Relaxed structures from a DFT study of O on C's site at the 90° Shockley partial in C (Fd-3m)

They can include metastable forms and reference structures, such as a clean host or a free molecule. Learned potentials proposed many of the starting structures, and made any amorphous part.

The defect in the perfect supercell (C575O, charge +1, net moment 1 μB), relaxed in r2SCAN:
576
Lattice="13.0796 -12.3316 0 13.0796 12.3316 0 0 0 10.0687" pbc="T T T"
C 13.079 -10.791 0
C 14.533 -10.277 0
C 10.173 -8.735 -0.001
C 14.533 -8.735 -0.001
C 11.626 -8.222 -0.001
C 15.987 -8.221 -0.001
C 7.267 -6.679 0
C 11.626 -6.68 -0.001
C 8.72 -6.166 0
C 8.72 -4.624 0
C 5.814 -4.111 0.001
C 10.173 -4.111 0
C 5.814 -2.569 0.001
C 10.173 -2.57 0
C 23.248 -2.581 0.008
C 2.908 -2.055 0.001
C 7.267 -2.055 0.001
C 11.626 -2.056 0
C 2.907 -0.514 0.001
C 7.267 -0.514 0.001
C 11.626 -0.515 0.001
C 24.705 -0.517 0.001
C 0 -0.002 0
C 4.361 0 0.001
C 8.72 -0.001 0.001
C 13.079 -0.001 0
C 4.361 1.542 0
C 8.721 1.541 0.002
C 13.08 1.54 0.001
C 5.814 2.056 0.001
C 10.174 2.053 0.002
C 14.533 2.055 0.001
C 23.253 2.054 -0.001
C 5.816 3.599 0.001
C 10.176 3.594 0.007
C 14.534 3.596 0.002
C 18.893 3.598 -0.001
C 7.27 4.113 0.002
C 11.629 4.108 0.005
C 15.987 4.11 0.001
C 20.346 4.111 -0.001
C 11.632 5.648 0.008
C 7.276 5.66 0.008
C 15.988 5.652 0.002
C 8.74 6.151 0.034
C 13.083 6.164 0.005
C 17.441 6.166 0.001
C 13.084 7.705 0.007
C 17.441 7.707 0.001
C 10.194 8.207 0.034
C 14.535 8.22 0.003
C 14.534 9.762 0.002
C 11.625 10.272 0.002
C 8.861 7.607 0.24
C 12.353 -10.277 1.258
C 12.353 -8.736 1.258
C 16.713 -8.735 1.258
C 9.447 -8.222 1.258
C 13.806 -8.222 1.258
C 9.446 -6.68 1.258
C 13.806 -6.68 1.257
C 18.168 -6.68 1.258
C 6.54 -6.166 1.259
C 10.9 -6.166 1.258
C 15.26 -6.166 1.256
C 6.54 -4.624 1.259
C 10.899 -4.625 1.258
C 15.26 -4.625 1.254
C 19.633 -4.63 1.254
C 7.993 -4.111 1.259
C 12.352 -4.111 1.257
C 16.716 -4.11 1.254
C 21.092 -4.124 1.287
C 3.634 -2.569 1.26
C 7.993 -2.569 1.259
C 12.352 -2.57 1.258
C 16.713 -2.569 1.253
C 21.082 -2.581 1.254
C 5.087 -2.055 1.26
C 9.446 -2.056 1.259
C 13.805 -2.056 1.257
C 18.166 -2.056 1.254
C 22.528 -2.059 1.26
C 0.728 -0.514 1.26
C 5.087 -0.514 1.259
C 9.447 -0.515 1.26
C 13.806 -0.514 1.258
C 18.166 -0.514 1.253
C 22.527 -0.516 1.258
C 2.181 0 1.259
C 6.54 0 1.26
C 10.9 -0.001 1.26
C 15.259 0 1.257
C 19.619 -0.004 1.254
C 23.98 -0.001 1.258
C 2.18 1.541 1.259
C 6.54 1.541 1.26
C 10.901 1.539 1.262
C 15.26 1.541 1.258
C 19.62 1.541 1.254
C 23.979 1.54 1.258
C 3.634 2.055 1.259
C 7.994 2.054 1.261
C 12.354 2.053 1.261
C 16.713 2.055 1.257
C 21.073 2.055 1.256
C 7.996 3.594 1.264
C 12.356 3.594 1.263
C 16.714 3.597 1.259
C 21.073 3.597 1.257
C 5.088 4.111 1.258
C 9.455 4.094 1.274
C 13.809 4.109 1.262
C 18.167 4.111 1.258
C 9.463 5.62 1.286
C 13.81 5.65 1.263
C 18.167 5.652 1.259
C 6.543 6.165 1.26
C 10.914 6.156 1.274
C 15.262 6.165 1.261
C 10.935 7.702 1.286
C 15.263 7.707 1.262
C 12.371 8.218 1.274
C 16.715 8.221 1.26
C 12.357 9.76 1.264
C 13.808 10.276 1.261
C 13.08 -10.791 2.517
C 14.533 -10.277 2.517
C 10.173 -8.735 2.516
C 14.533 -8.735 2.516
C 11.626 -8.222 2.516
C 15.986 -8.222 2.516
C 7.267 -6.68 2.517
C 11.626 -6.68 2.516
C 15.986 -6.68 2.515
C 8.72 -6.166 2.517
C 13.079 -6.166 2.515
C 17.44 -6.166 2.514
C 8.72 -4.624 2.517
C 13.079 -4.625 2.515
C 17.441 -4.625 2.511
C 5.814 -4.111 2.518
C 10.173 -4.111 2.517
C 14.533 -4.111 2.514
C 18.895 -4.111 2.51
C 5.813 -2.569 2.518
C 10.173 -2.57 2.517
C 14.532 -2.57 2.514
C 18.894 -2.57 2.51
C 23.257 -2.571 2.522
C 2.908 -2.055 2.519
C 7.267 -2.056 2.518
C 11.626 -2.056 2.517
C 15.985 -2.055 2.513
C 20.347 -2.058 2.51
C 2.907 -0.514 2.518
C 7.267 -0.514 2.518
C 11.626 -0.515 2.518
C 15.986 -0.514 2.514
C 20.347 -0.515 2.511
C 24.707 -0.514 2.518
C 0.001 0 2.518
C 4.36 0 2.518
C 8.72 -0.001 2.519
C 13.079 -0.001 2.517
C 17.439 0 2.513
C 21.8 -0.001 2.514
C 4.36 1.541 2.518
C 8.721 1.539 2.52
C 13.08 1.54 2.519
C 17.439 1.541 2.514
C 21.8 1.541 2.515
C 10.176 2.049 2.523
C 5.814 2.054 2.518
C 14.533 2.055 2.518
C 18.893 2.055 2.514
C 23.253 2.055 2.516
C 5.814 3.595 2.518
C 10.179 3.586 2.528
C 14.535 3.596 2.519
C 18.893 3.597 2.515
C 7.268 4.108 2.52
C 11.631 4.105 2.525
C 15.987 4.11 2.518
C 20.346 4.11 2.516
C 7.269 5.648 2.522
C 11.636 5.645 2.528
C 15.988 5.652 2.519
C 8.725 6.156 2.533
C 13.087 6.163 2.525
C 17.441 6.166 2.518
C 13.092 7.705 2.528
C 17.441 7.707 2.519
C 10.184 8.219 2.533
C 14.54 8.22 2.524
C 14.535 9.762 2.52
C 11.629 10.276 2.52
C 8.726 7.702 2.552
C 12.353 -10.277 3.775
C 12.353 -8.735 3.775
C 16.712 -8.736 3.775
C 9.447 -8.221 3.775
C 13.806 -8.222 3.775
C 9.446 -6.68 3.775
C 13.806 -6.68 3.774
C 18.165 -6.681 3.774
C 6.54 -6.166 3.776
C 10.899 -6.166 3.775
C 15.258 -6.166 3.773
C 6.54 -4.624 3.776
C 10.899 -4.625 3.775
C 15.258 -4.625 3.771
C 19.619 -4.626 3.771
C 7.993 -4.111 3.776
C 12.352 -4.111 3.774
C 16.711 -4.11 3.769
C 21.074 -4.111 3.783
C 3.634 -2.569 3.778
C 7.993 -2.569 3.776
C 12.352 -2.57 3.775
C 16.711 -2.569 3.77
C 21.074 -2.569 3.771
C 5.087 -2.055 3.777
C 9.446 -2.056 3.776
C 13.805 -2.055 3.773
C 18.164 -2.054 3.768
C 22.527 -2.054 3.775
C 0.728 -0.514 3.777
C 5.087 -0.514 3.777
C 9.447 -0.515 3.777
C 13.806 -0.514 3.775
C 18.165 -0.513 3.77
C 22.527 -0.513 3.774
C 2.181 0 3.777
C 6.54 -0.001 3.777
C 10.9 -0.002 3.778
C 15.258 0 3.773
C 19.618 0.001 3.769
C 23.98 0 3.775
C 2.18 1.541 3.776
C 6.54 1.541 3.777
C 10.901 1.538 3.78
C 15.26 1.541 3.775
C 19.619 1.543 3.772
C 23.98 1.541 3.775
C 3.633 2.055 3.776
C 7.994 2.053 3.778
C 12.354 2.053 3.779
C 16.713 2.056 3.774
C 21.073 2.056 3.773
C 7.995 3.594 3.779
C 12.356 3.593 3.781
C 16.714 3.597 3.776
C 21.073 3.597 3.774
C 5.086 4.11 3.775
C 9.449 4.105 3.783
C 13.809 4.109 3.78
C 18.167 4.111 3.775
C 9.451 5.645 3.786
C 13.811 5.65 3.781
C 18.167 5.652 3.776
C 6.539 6.164 3.775
C 10.904 6.162 3.784
C 15.263 6.165 3.78
C 10.908 7.705 3.786
C 15.264 7.707 3.781
C 12.36 8.22 3.784
C 16.715 8.221 3.779
C 12.356 9.762 3.779
C 13.808 10.276 3.778
C 13.08 -10.79 5.034
C 14.533 -10.277 5.034
C 10.173 -8.735 5.033
C 14.532 -8.735 5.034
C 11.626 -8.221 5.033
C 15.985 -8.222 5.033
C 7.267 -6.679 5.034
C 11.626 -6.68 5.033
C 15.984 -6.68 5.032
C 8.72 -6.166 5.034
C 13.079 -6.166 5.032
C 17.437 -6.166 5.03
C 8.72 -4.625 5.034
C 13.078 -4.625 5.032
C 17.434 -4.625 5.027
C 5.814 -4.111 5.035
C 10.173 -4.111 5.034
C 14.529 -4.111 5.03
C 18.886 -4.109 5.023
C 5.814 -2.569 5.035
C 10.173 -2.57 5.034
C 14.53 -2.569 5.031
C 18.889 -2.567 5.026
C 23.255 -2.568 5.033
C 2.908 -2.055 5.037
C 7.267 -2.055 5.035
C 11.626 -2.056 5.034
C 15.983 -2.054 5.029
C 20.342 -2.05 5.023
C 2.907 -0.514 5.035
C 7.267 -0.514 5.036
C 11.626 -0.515 5.035
C 15.984 -0.513 5.031
C 20.344 -0.509 5.027
C 24.707 -0.514 5.034
C 0.001 0 5.035
C 4.36 0 5.035
C 8.72 -0.001 5.036
C 13.079 -0.001 5.035
C 17.437 0.002 5.029
C 21.799 0.002 5.03
C 4.36 1.541 5.035
C 8.72 1.541 5.037
C 13.08 1.54 5.036
C 17.439 1.543 5.031
C 21.799 1.543 5.032
C 5.813 2.055 5.035
C 10.174 2.054 5.039
C 14.533 2.055 5.035
C 18.892 2.058 5.03
C 23.253 2.056 5.033
C 5.813 3.596 5.035
C 10.175 3.596 5.041
C 14.535 3.596 5.037
C 18.893 3.598 5.032
C 7.266 4.109 5.036
C 11.628 4.109 5.04
C 15.987 4.11 5.035
C 20.346 4.111 5.033
C 7.266 5.65 5.033
C 11.629 5.65 5.041
C 15.988 5.652 5.037
C 8.72 6.164 5.037
C 13.082 6.165 5.04
C 17.441 6.166 5.036
C 8.721 7.706 5.024
C 13.081 7.706 5.041
C 17.441 7.707 5.036
C 10.175 8.222 5.037
C 14.535 8.221 5.04
C 14.534 9.762 5.037
C 11.628 10.277 5.036
C 12.353 -10.277 6.293
C 12.353 -8.735 6.292
C 16.712 -8.736 6.292
C 9.447 -8.221 6.292
C 13.806 -8.222 6.292
C 9.447 -6.68 6.292
C 13.805 -6.68 6.291
C 18.162 -6.681 6.289
C 6.54 -6.166 6.293
C 10.899 -6.166 6.292
C 15.257 -6.166 6.29
C 19.615 -6.167 6.287
C 6.541 -4.624 6.294
C 10.899 -4.625 6.292
C 15.253 -4.625 6.287
C 19.609 -4.627 6.277
C 7.994 -4.111 6.293
C 12.352 -4.111 6.291
C 16.701 -4.109 6.282
C 21.065 -4.106 6.26
C 3.634 -2.569 6.295
C 7.993 -2.569 6.293
C 12.352 -2.57 6.292
C 16.706 -2.567 6.286
C 21.071 -2.559 6.277
C 5.087 -2.055 6.294
C 9.446 -2.056 6.293
C 13.805 -2.055 6.291
C 22.525 -2.051 6.287
C 18.158 -2.05 6.282
C 0.727 -0.514 6.294
C 5.087 -0.514 6.294
C 9.446 -0.514 6.294
C 13.805 -0.514 6.292
C 18.162 -0.509 6.286
C 22.526 -0.51 6.289
C 2.18 0 6.294
C 6.54 0 6.294
C 10.9 -0.001 6.295
C 15.258 0.001 6.291
C 19.614 0.01 6.282
C 23.98 0.001 6.292
C 2.18 1.541 6.293
C 6.54 1.542 6.294
C 10.9 1.541 6.296
C 15.259 1.542 6.293
C 19.617 1.547 6.287
C 23.979 1.542 6.292
C 3.633 2.055 6.293
C 7.993 2.055 6.296
C 12.354 2.054 6.295
C 16.712 2.056 6.291
C 21.072 2.057 6.29
C 7.993 3.598 6.296
C 12.354 3.596 6.297
C 16.713 3.597 6.293
C 21.073 3.598 6.291
C 5.085 4.11 6.292
C 9.445 4.112 6.301
C 13.808 4.11 6.296
C 18.166 4.111 6.292
C 9.448 5.656 6.297
C 13.808 5.651 6.297
C 18.167 5.652 6.293
C 10.901 6.165 6.3
C 15.261 6.165 6.296
C 10.896 7.704 6.297
C 15.261 7.707 6.297
C 12.352 8.222 6.301
C 16.714 8.221 6.295
C 12.352 9.762 6.296
C 13.807 10.276 6.296
C 15.983 -6.681 7.549
C 17.434 -6.165 7.546
C 13.078 -4.625 7.55
C 17.417 -4.624 7.537
C 14.53 -4.11 7.548
C 18.861 -4.105 7.523
C 14.53 -2.569 7.549
C 18.878 -2.559 7.539
C 23.248 -2.568 7.548
C 15.982 -2.054 7.547
C 20.33 -2.028 7.523
C 15.984 -0.513 7.549
C 20.338 -0.494 7.537
C 17.436 0.003 7.547
C 21.797 0.004 7.546
C 17.438 1.543 7.549
C 21.799 1.545 7.549
C 18.891 2.058 7.548
C 7.264 5.655 7.548
C 8.723 7.704 7.467
C 13.079 -10.791 7.551
C 14.533 -10.277 7.551
C 10.173 -8.735 7.551
C 14.532 -8.736 7.551
C 11.626 -8.222 7.551
C 15.985 -8.222 7.55
C 7.267 -6.679 7.551
C 11.626 -6.68 7.551
C 8.72 -6.166 7.551
C 13.079 -6.166 7.55
C 8.72 -4.625 7.551
C 5.814 -4.111 7.552
C 10.173 -4.111 7.551
C 5.814 -2.569 7.553
C 10.173 -2.57 7.552
C 2.907 -2.055 7.553
C 7.267 -2.055 7.552
C 11.626 -2.056 7.551
C 2.907 -0.514 7.553
C 7.267 -0.514 7.553
C 11.626 -0.515 7.552
C 24.704 -0.515 7.551
C 0 -0.001 7.552
C 4.36 0 7.553
C 8.72 0 7.553
C 13.079 -0.001 7.551
C 4.36 1.542 7.552
C 8.72 1.542 7.554
C 13.08 1.541 7.553
C 5.814 2.056 7.553
C 10.173 2.055 7.555
C 14.533 2.055 7.552
C 23.253 2.055 7.55
C 5.814 3.598 7.552
C 10.174 3.598 7.558
C 14.534 3.596 7.553
C 18.893 3.598 7.551
C 7.267 4.111 7.554
C 11.627 4.11 7.556
C 15.987 4.111 7.552
C 20.346 4.111 7.551
C 11.628 5.651 7.558
C 15.987 5.652 7.553
C 8.709 6.175 7.566
C 13.081 6.165 7.556
C 17.441 6.166 7.553
C 13.079 7.706 7.558
C 17.441 7.707 7.553
C 10.161 8.228 7.566
C 14.533 8.221 7.555
C 14.533 9.762 7.554
C 11.626 10.275 7.554
O 20.952 -4.026 8.607
C 12.352 -10.278 8.81
C 12.352 -8.736 8.809
C 16.713 -8.733 8.81
C 9.447 -8.221 8.809
C 13.806 -8.222 8.809
C 9.446 -6.68 8.809
C 13.805 -6.681 8.809
C 18.163 -6.674 8.808
C 6.54 -6.166 8.81
C 10.899 -6.166 8.809
C 15.258 -6.166 8.808
C 6.54 -4.624 8.811
C 10.899 -4.625 8.809
C 15.255 -4.625 8.807
C 19.537 -4.627 8.767
C 7.993 -4.111 8.81
C 12.352 -4.111 8.809
C 16.707 -4.109 8.803
C 3.634 -2.569 8.812
C 7.993 -2.569 8.811
C 12.352 -2.57 8.809
C 16.708 -2.568 8.805
C 21.048 -2.491 8.767
C 5.087 -2.055 8.811
C 9.446 -2.056 8.81
C 13.805 -2.055 8.809
C 18.16 -2.051 8.802
C 22.522 -2.072 8.806
C 0.726 -0.515 8.811
C 5.087 -0.514 8.811
C 9.447 -0.514 8.811
C 13.805 -0.514 8.809
C 18.163 -0.51 8.805
C 22.519 -0.513 8.808
C 2.18 0 8.811
C 6.54 0 8.811
C 10.9 -0.001 8.811
C 15.258 0 8.808
C 19.616 0.004 8.803
C 23.978 -0.005 8.81
C 2.18 1.542 8.81
C 6.54 1.542 8.811
C 10.9 1.54 8.812
C 15.259 1.542 8.81
C 19.618 1.545 8.807
C 23.977 1.54 8.809
C 3.635 2.056 8.81
C 7.994 2.056 8.812
C 12.354 2.054 8.812
C 16.712 2.056 8.809
C 21.072 2.056 8.808
C 7.995 3.599 8.813
C 12.355 3.595 8.814
C 16.713 3.597 8.81
C 21.073 3.597 8.809
C 5.09 4.113 8.81
C 9.447 4.113 8.816
C 13.808 4.11 8.813
C 18.166 4.111 8.81
C 9.45 5.659 8.825
C 13.808 5.651 8.814
C 18.167 5.652 8.811
C 6.554 6.175 8.806
C 10.902 6.165 8.818
C 15.261 6.165 8.812
C 10.894 7.701 8.825
C 15.261 7.707 8.813
C 12.351 8.22 8.816
C 16.714 8.221 8.812
C 12.352 9.76 8.813
C 13.806 10.276 8.812
C 15.985 -6.68 10.067
C 13.079 -6.167 10.067
C 17.44 -6.165 10.067
C 13.078 -4.625 10.067
C 17.439 -4.627 10.059
C 14.531 -4.111 10.066
C 18.907 -4.103 10.06
C 14.531 -2.569 10.066
C 18.89 -2.568 10.059
C 15.984 -2.055 10.065
C 20.344 -2.071 10.06
C 15.985 -0.513 10.066
C 20.348 -0.513 10.059
C 17.438 0.001 10.065
C 21.799 -0.002 10.067
C 17.439 1.542 10.067
C 21.799 1.542 10.067
C 18.892 2.056 10.067
